Relaxed structures from a DFT study of CO2 adsorbed on bare Cu(111)

They can include metastable forms and reference structures, such as a clean host or a free molecule. Learned potentials proposed many of the starting structures, and made any amorphous part.

A slab (CCu64O2), relaxed in r2SCAN+rVV10 with the first 32 atoms held:
67
Lattice="10.07 0 0 -5.035 8.7209 0 0 0 23" pbc="T T F"
Cu 0 1.454 5
Cu 2.518 1.454 5
Cu 5.035 1.454 5
Cu 7.553 1.454 5
Cu -1.259 3.634 5
Cu 1.259 3.634 5
Cu 3.776 3.634 5
Cu 6.294 3.634 5
Cu -2.518 5.814 5
Cu 0 5.814 5
Cu 2.518 5.814 5
Cu 5.035 5.814 5
Cu -3.776 7.994 5
Cu -1.259 7.994 5
Cu 1.259 7.994 5
Cu 3.776 7.994 5
Cu 1.259 0.727 7.056
Cu 3.776 0.727 7.056
Cu 6.294 0.727 7.056
Cu 8.811 0.727 7.056
Cu 0 2.907 7.056
Cu 2.518 2.907 7.056
Cu 5.035 2.907 7.056
Cu 7.553 2.907 7.056
Cu -1.259 5.087 7.056
Cu 1.259 5.087 7.056
Cu 3.776 5.087 7.056
Cu 6.294 5.087 7.056
Cu -2.518 7.267 7.056
Cu 0 7.267 7.056
Cu 2.518 7.267 7.056
Cu 5.035 7.267 7.056
Cu 2.48 0.021 9.098
Cu 4.998 0.021 9.099
Cu 7.516 0.021 9.097
Cu 10.034 0.021 9.098
Cu 1.222 2.2 9.096
Cu 3.739 2.201 9.098
Cu 6.257 2.202 9.099
Cu 8.775 2.201 9.099
Cu -0.037 4.382 9.098
Cu 2.482 4.382 9.096
Cu 4.998 4.382 9.098
Cu 7.516 4.381 9.098
Cu -1.295 6.562 9.098
Cu 1.223 6.562 9.099
Cu 3.74 6.561 9.098
Cu 6.256 6.562 9.096
Cu -0.044 1.479 11.128
Cu 2.471 1.48 11.129
Cu 4.988 1.481 11.129
Cu 7.505 1.478 11.127
Cu -1.306 3.659 11.127
Cu 1.214 3.659 11.123
Cu 3.73 3.66 11.129
Cu 6.246 3.661 11.128
Cu -2.565 5.841 11.123
Cu -0.046 5.842 11.128
Cu 2.473 5.839 11.128
Cu 4.989 5.84 11.129
Cu -3.822 8.02 11.129
Cu -1.306 8.022 11.128
Cu 1.213 8.022 11.127
Cu 3.731 8.02 11.128
O -1.287 3.751 14.235
C -0.699 4.753 14.232
O -0.111 5.755 14.234

A slab (CCu64O2), relaxed in r2SCAN+rVV10 with the first 32 atoms held:
67
Lattice="10.07 0 0 -5.035 8.7209 0 0 0 23" pbc="T T F"
Cu 0 1.454 5
Cu 2.518 1.454 5
Cu 5.035 1.454 5
Cu 7.553 1.454 5
Cu -1.259 3.634 5
Cu 1.259 3.634 5
Cu 3.776 3.634 5
Cu 6.294 3.634 5
Cu -2.518 5.814 5
Cu 0 5.814 5
Cu 2.518 5.814 5
Cu 5.035 5.814 5
Cu -3.776 7.994 5
Cu -1.259 7.994 5
Cu 1.259 7.994 5
Cu 3.776 7.994 5
Cu 1.259 0.727 7.056
Cu 3.776 0.727 7.056
Cu 6.294 0.727 7.056
Cu 8.811 0.727 7.056
Cu 0 2.907 7.056
Cu 2.518 2.907 7.056
Cu 5.035 2.907 7.056
Cu 7.553 2.907 7.056
Cu -1.259 5.087 7.056
Cu 1.259 5.087 7.056
Cu 3.776 5.087 7.056
Cu 6.294 5.087 7.056
Cu -2.518 7.267 7.056
Cu 0 7.267 7.056
Cu 2.518 7.267 7.056
Cu 5.035 7.267 7.056
Cu 2.481 0.021 9.098
Cu 4.998 0.022 9.096
Cu 7.517 0.022 9.096
Cu 10.034 0.022 9.098
Cu 1.222 2.2 9.096
Cu 3.74 2.201 9.098
Cu 6.257 2.201 9.098
Cu 8.775 2.201 9.098
Cu -0.037 4.382 9.097
Cu 2.482 4.382 9.098
Cu 4.998 4.381 9.098
Cu 7.516 4.381 9.098
Cu -1.295 6.562 9.098
Cu 1.222 6.561 9.098
Cu 3.74 6.562 9.098
Cu 6.257 6.562 9.097
Cu -0.046 1.481 11.129
Cu 2.471 1.481 11.129
Cu 4.989 1.48 11.129
Cu 7.507 1.48 11.129
Cu -1.305 3.659 11.128
Cu 1.213 3.659 11.123
Cu 3.731 3.659 11.128
Cu 6.248 3.659 11.129
Cu -2.565 5.84 11.127
Cu -0.048 5.84 11.128
Cu 2.474 5.84 11.128
Cu 4.991 5.841 11.127
Cu -3.822 8.021 11.127
Cu -1.304 8.023 11.127
Cu 1.213 8.023 11.122
Cu 3.73 8.023 11.127
O 2.385 5.844 14.235
O 0.062 5.886 14.232
C 1.223 5.865 14.231

A slab (CCu64O2), relaxed in r2SCAN+rVV10 with the first 32 atoms held:
67
Lattice="10.07 0 0 -5.035 8.7209 0 0 0 23" pbc="T T F"
Cu 0 1.454 5
Cu 2.518 1.454 5
Cu 5.035 1.454 5
Cu 7.553 1.454 5
Cu -1.259 3.634 5
Cu 1.259 3.634 5
Cu 3.776 3.634 5
Cu 6.294 3.634 5
Cu -2.518 5.814 5
Cu 0 5.814 5
Cu 2.518 5.814 5
Cu 5.035 5.814 5
Cu -3.776 7.994 5
Cu -1.259 7.994 5
Cu 1.259 7.994 5
Cu 3.776 7.994 5
Cu 1.259 0.727 7.056
Cu 3.776 0.727 7.056
Cu 6.294 0.727 7.056
Cu 8.811 0.727 7.056
Cu 0 2.907 7.056
Cu 2.518 2.907 7.056
Cu 5.035 2.907 7.056
Cu 7.553 2.907 7.056
Cu -1.259 5.087 7.056
Cu 1.259 5.087 7.056
Cu 3.776 5.087 7.056
Cu 6.294 5.087 7.056
Cu -2.518 7.267 7.056
Cu 0 7.267 7.056
Cu 2.518 7.267 7.056
Cu 5.035 7.267 7.056
Cu 2.48 0.021 9.096
Cu 4.999 0.021 9.096
Cu 7.516 0.021 9.098
Cu 10.033 0.021 9.098
Cu 1.222 2.201 9.098
Cu 3.74 2.201 9.098
Cu 6.257 2.201 9.098
Cu 8.775 2.2 9.096
Cu -0.036 4.381 9.097
Cu 2.481 4.381 9.099
Cu 4.998 4.381 9.098
Cu 7.515 4.381 9.097
Cu -1.296 6.561 9.098
Cu 1.222 6.562 9.098
Cu 3.74 6.562 9.097
Cu 6.257 6.562 9.098
Cu -0.046 1.48 11.129
Cu 2.472 1.479 11.129
Cu 4.989 1.479 11.129
Cu 7.507 1.48 11.129
Cu -1.305 3.658 11.123
Cu 1.213 3.658 11.128
Cu 3.73 3.659 11.129
Cu 6.247 3.658 11.128
Cu -2.566 5.84 11.128
Cu -0.044 5.84 11.128
Cu 2.473 5.84 11.127
Cu 4.987 5.84 11.127
Cu -3.822 8.022 11.127
Cu -1.305 8.021 11.123
Cu 1.212 8.022 11.127
Cu 3.73 8.021 11.127
O -2.489 5.837 14.233
C -1.327 5.82 14.233
O -0.166 5.803 14.238

A slab (CCu64O2), relaxed in rev-vdW-DF2 with the first 32 atoms held:
67
Lattice="10.204 0 0 -5.102 8.8369 0 0 0 23.3059" pbc="T T F"
Cu 0 1.473 5.066
Cu 2.551 1.473 5.066
Cu 5.102 1.473 5.066
Cu 7.653 1.473 5.066
Cu -1.276 3.682 5.066
Cu 1.276 3.682 5.066
Cu 3.826 3.682 5.066
Cu 6.378 3.682 5.066
Cu -2.551 5.891 5.066
Cu 0 5.891 5.066
Cu 2.551 5.891 5.066
Cu 5.102 5.891 5.066
Cu -3.826 8.1 5.066
Cu -1.276 8.1 5.066
Cu 1.276 8.1 5.066
Cu 3.826 8.1 5.066
Cu 1.276 0.737 7.15
Cu 3.826 0.737 7.15
Cu 6.378 0.737 7.15
Cu 8.928 0.737 7.15
Cu 0 2.946 7.15
Cu 2.551 2.946 7.15
Cu 5.102 2.946 7.15
Cu 7.653 2.946 7.15
Cu -1.276 5.155 7.15
Cu 1.276 5.155 7.15
Cu 3.826 5.155 7.15
Cu 6.378 5.155 7.15
Cu -2.551 7.364 7.15
Cu 0 7.364 7.15
Cu 2.552 7.364 7.15
Cu 5.102 7.364 7.15
Cu 2.518 0.019 9.217
Cu 5.068 0.02 9.215
Cu 7.62 0.02 9.215
Cu 10.172 0.02 9.216
Cu 1.243 2.228 9.216
Cu 3.794 2.228 9.217
Cu 6.344 2.229 9.216
Cu 8.895 2.228 9.217
Cu -0.033 4.438 9.217
Cu 2.518 4.437 9.217
Cu 5.069 4.437 9.216
Cu 7.62 4.438 9.217
Cu -1.309 6.647 9.216
Cu 1.242 6.646 9.215
Cu 3.794 6.647 9.215
Cu 6.345 6.647 9.216
Cu -0.039 1.497 11.276
Cu 2.511 1.496 11.277
Cu 5.062 1.496 11.277
Cu 7.612 1.496 11.276
Cu -1.316 3.706 11.277
Cu 1.235 3.705 11.276
Cu 3.787 3.705 11.277
Cu 6.337 3.706 11.277
Cu -2.591 5.915 11.277
Cu -0.041 5.915 11.276
Cu 2.511 5.914 11.273
Cu 5.062 5.914 11.273
Cu -3.866 8.123 11.276
Cu -1.315 8.124 11.277
Cu 1.235 8.124 11.272
Cu 3.787 8.124 11.272
O 2.504 6.08 14.611
C 3.117 7.076 14.607
O 3.731 8.072 14.604

A slab (CCu64O2), relaxed in vdW-DF2 with the first 32 atoms held:
67
Lattice="10.6168 0 0 -5.3084 9.1944 0 0 0 24.2489" pbc="T T F"
Cu 0 1.533 5.271
Cu 2.655 1.533 5.271
Cu 5.308 1.533 5.271
Cu 7.963 1.533 5.271
Cu -1.327 3.831 5.271
Cu 1.327 3.831 5.271
Cu 3.981 3.831 5.271
Cu 6.636 3.831 5.271
Cu -2.655 6.13 5.271
Cu 0 6.13 5.271
Cu 2.655 6.13 5.271
Cu 5.308 6.13 5.271
Cu -3.981 8.428 5.271
Cu -1.327 8.428 5.271
Cu 1.327 8.428 5.271
Cu 3.981 8.428 5.271
Cu 1.327 0.766 7.439
Cu 3.981 0.766 7.439
Cu 6.636 0.766 7.439
Cu 9.289 0.766 7.439
Cu 0 3.065 7.439
Cu 2.655 3.065 7.439
Cu 5.308 3.065 7.439
Cu 7.963 3.065 7.439
Cu -1.327 5.363 7.439
Cu 1.327 5.363 7.439
Cu 3.981 5.363 7.439
Cu 6.636 5.363 7.439
Cu -2.655 7.662 7.439
Cu 0 7.662 7.439
Cu 2.655 7.662 7.439
Cu 5.308 7.662 7.439
Cu 2.632 0.013 9.589
Cu 5.285 0.013 9.587
Cu 7.94 0.014 9.586
Cu 10.596 0.014 9.588
Cu 1.305 2.312 9.588
Cu 3.959 2.311 9.589
Cu 6.613 2.312 9.588
Cu 9.267 2.312 9.589
Cu -0.023 4.61 9.589
Cu 2.632 4.609 9.588
Cu 5.286 4.609 9.587
Cu 7.94 4.61 9.589
Cu -1.35 6.909 9.588
Cu 1.304 6.908 9.587
Cu 3.959 6.909 9.586
Cu 6.614 6.909 9.587
Cu -0.022 1.546 11.741
Cu 2.632 1.545 11.742
Cu 5.287 1.545 11.743
Cu 7.94 1.546 11.742
Cu -1.35 3.844 11.743
Cu 1.305 3.843 11.742
Cu 3.96 3.844 11.742
Cu 6.613 3.844 11.743
Cu -2.677 6.143 11.743
Cu -0.023 6.143 11.742
Cu 2.632 6.142 11.736
Cu 5.287 6.142 11.737
Cu -4.003 8.44 11.742
Cu -1.349 8.441 11.743
Cu 1.305 8.441 11.739
Cu 3.959 8.442 11.734
O 2.794 6.279 15.189
C 3.373 7.298 15.192
O 3.953 8.316 15.192
